Relaxed structures: CdInPS

In CdInPS, every In atom was replaced by Al or Sc. Each began in the structure of CdInPS, and the atoms and the lattice relaxed within its symmetry.

CdInPS (R3m), relaxed in HSE06 (VASP):
{"group": "R3m", "cell": {"a": 4.164, "c": 20.473}, "sites": [["Cd", "3a", 0, 0, 0.0001], ["In", "3a", 0, 0, 0.5035], ["P", "3a", 0, 0, 0.8756], ["S", "3a", 0, 0, 0.3797]]}

CdInPS (R3m), relaxed in PBEsol (VASP):
{"group": "R3m", "cell": {"a": 4.14, "c": 20.316}, "sites": [["Cd", "3a", 0, 0, 0.0003], ["In", "3a", 0, 0, 0.5035], ["P", "3a", 0, 0, 0.8762], ["S", "3a", 0, 0, 0.3791]]}

CdInPS (R3m), relaxed in LDA (GPAW):
{"group": "R3m", "cell": {"a": 4.092, "c": 20.064}, "sites": [["Cd", "3a", 0, 0, 0.0005], ["In", "3a", 0, 0, 0.5035], ["P", "3a", 0, 0, 0.8764], ["S", "3a", 0, 0, 0.3786]]}

CdInPS (R3m), relaxed in OFR2 (VASP):
{"group": "R3m", "cell": {"a": 4.145, "c": 20.357}, "sites": [["Cd", "3a", 0, 0, 0.0002], ["In", "3a", 0, 0, 0.5035], ["P", "3a", 0, 0, 0.876], ["S", "3a", 0, 0, 0.3793]]}

CdInPS (R3m), relaxed in SCAN (GPAW):
{"group": "R3m", "cell": {"a": 4.146, "c": 20.374}, "sites": [["Cd", "3a", 0, 0, 0.9999], ["In", "3a", 0, 0, 0.5037], ["P", "3a", 0, 0, 0.8759], ["S", "3a", 0, 0, 0.3795]]}

CdInPS (R3m), relaxed in B3LYP (VASP):
{"group": "R3m", "cell": {"a": 4.224, "c": 20.787}, "sites": [["Cd", "3a", 0, 0, 0.9999], ["In", "3a", 0, 0, 0.5036], ["P", "3a", 0, 0, 0.8756], ["S", "3a", 0, 0, 0.3799]]}

CdAlPS (R3m), relaxed in PBEsol (VASP):
{"group": "R3m", "cell": {"a": 3.95, "c": 19.729}, "sites": [["Al", "3a", 0, 0, 0.4973], ["Cd", "3a", 0, 0, 0.0019], ["P", "3a", 0, 0, 0.1285], ["S", "3a", 0, 0, 0.6132]]}

CdAlPS (R3m), relaxed in LDA (GPAW):
{"group": "R3m", "cell": {"a": 3.916, "c": 19.498}, "sites": [["Al", "3a", 0, 0, 0.5028], ["Cd", "3a", 0, 0, 0.9984], ["P", "3a", 0, 0, 0.8718], ["S", "3a", 0, 0, 0.386]]}

CdAlPS (R3m), relaxed in OFR2 (VASP):
{"group": "R3m", "cell": {"a": 3.945, "c": 19.791}, "sites": [["Al", "3a", 0, 0, 0.4973], ["Cd", "3a", 0, 0, 0.0022], ["P", "3a", 0, 0, 0.1287], ["S", "3a", 0, 0, 0.6127]]}

CdAlPS (R3m), relaxed in B3LYP (VASP):
{"group": "R3m", "cell": {"a": 4.006, "c": 20.12}, "sites": [["Al", "3a", 0, 0, 0.4976], ["Cd", "3a", 0, 0, 0.0023], ["P", "3a", 0, 0, 0.1292], ["S", "3a", 0, 0, 0.6119]]}

CdScPS (R3m), relaxed in PBEsol (VASP) (doubtful: two programs disagree under PBEsol):
{"group": "R3m", "cell": {"a": 4.137, "c": 20.242}, "sites": [["Cd", "3a", 0, 0, 0.9996], ["P", "3a", 0, 0, 0.876], ["S", "3a", 0, 0, 0.3808], ["Sc", "3a", 0, 0, 0.5025]]}

CdScPS (R3m), relaxed in r2SCAN (VASP) (doubtful: two programs disagree under PBEsol):
{"group": "R3m", "cell": {"a": 4.174, "c": 20.436}, "sites": [["Cd", "3a", 0, 0, 0.9993], ["P", "3a", 0, 0, 0.8758], ["S", "3a", 0, 0, 0.3812], ["Sc", "3a", 0, 0, 0.5027]]}

CdScPS (R3m), relaxed in LDA (GPAW):
{"group": "R3m", "cell": {"a": 4.083, "c": 20.019}, "sites": [["Cd", "3a", 0, 0, 0.0001], ["P", "3a", 0, 0, 0.1235], ["S", "3a", 0, 0, 0.6196], ["Sc", "3a", 0, 0, 0.4977]]}

CdScPS (R3m), relaxed in OFR2 (VASP):
{"group": "R3m", "cell": {"a": 4.148, "c": 20.278}, "sites": [["Cd", "3a", 0, 0, 0.9995], ["P", "3a", 0, 0, 0.8757], ["S", "3a", 0, 0, 0.3811], ["Sc", "3a", 0, 0, 0.5027]]}

CdScPS (R3m), relaxed in SCAN (GPAW):
{"group": "R3m", "cell": {"a": 4.158, "c": 20.354}, "sites": [["Cd", "3a", 0, 0, 0.9993], ["P", "3a", 0, 0, 0.8761], ["S", "3a", 0, 0, 0.381], ["Sc", "3a", 0, 0, 0.5027]]}

CdScPS (R3m), relaxed in B3LYP (VASP):
{"group": "R3m", "cell": {"a": 4.23, "c": 20.633}, "sites": [["Cd", "3a", 0, 0, 0.999], ["P", "3a", 0, 0, 0.8749], ["S", "3a", 0, 0, 0.3821], ["Sc", "3a", 0, 0, 0.503]]}

CdScPS (R3m), held on the lattice of CdInPS, relaxed in HSE06 (VASP):
{"group": "R3m", "cell": {"a": 4.164, "c": 20.473}, "sites": [["Cd", "3a", 0, 0, 0.9993], ["P", "3a", 0, 0, 0.8759], ["S", "3a", 0, 0, 0.3813], ["Sc", "3a", 0, 0, 0.5025]]}

CdScPS (R3m), held on the lattice of CdInPS, relaxed in PBEsol (VASP):
{"group": "R3m", "cell": {"a": 4.14, "c": 20.317}, "sites": [["Cd", "3a", 0, 0, 0.9995], ["P", "3a", 0, 0, 0.8761], ["S", "3a", 0, 0, 0.3809], ["Sc", "3a", 0, 0, 0.5024]]}

CdScPS (R3m), held on the lattice of CdInPS, relaxed in r2SCAN (VASP):
{"group": "R3m", "cell": {"a": 4.164, "c": 20.47}, "sites": [["Cd", "3a", 0, 0, 0.9992], ["P", "3a", 0, 0, 0.876], ["S", "3a", 0, 0, 0.3813], ["Sc", "3a", 0, 0, 0.5026]]}

CdScPS (R3m), held on the lattice of CdInPS, relaxed in LDA (GPAW):
{"group": "R3m", "cell": {"a": 4.092, "c": 20.064}, "sites": [["Cd", "3a", 0, 0, 0.9998], ["P", "3a", 0, 0, 0.8764], ["S", "3a", 0, 0, 0.3804], ["Sc", "3a", 0, 0, 0.5023]]}

CdScPS (R3m), held on the lattice of CdInPS, relaxed in OFR2 (VASP):
{"group": "R3m", "cell": {"a": 4.145, "c": 20.357}, "sites": [["Cd", "3a", 0, 0, 0.0007], ["P", "3a", 0, 0, 0.1241], ["S", "3a", 0, 0, 0.6188], ["Sc", "3a", 0, 0, 0.4975]]}

CdScPS (R3m), held on the lattice of CdInPS, relaxed in B3LYP (VASP):
{"group": "R3m", "cell": {"a": 4.224, "c": 20.787}, "sites": [["Cd", "3a", 0, 0, 0.0013], ["P", "3a", 0, 0, 0.1248], ["S", "3a", 0, 0, 0.6176], ["Sc", "3a", 0, 0, 0.4973]]}
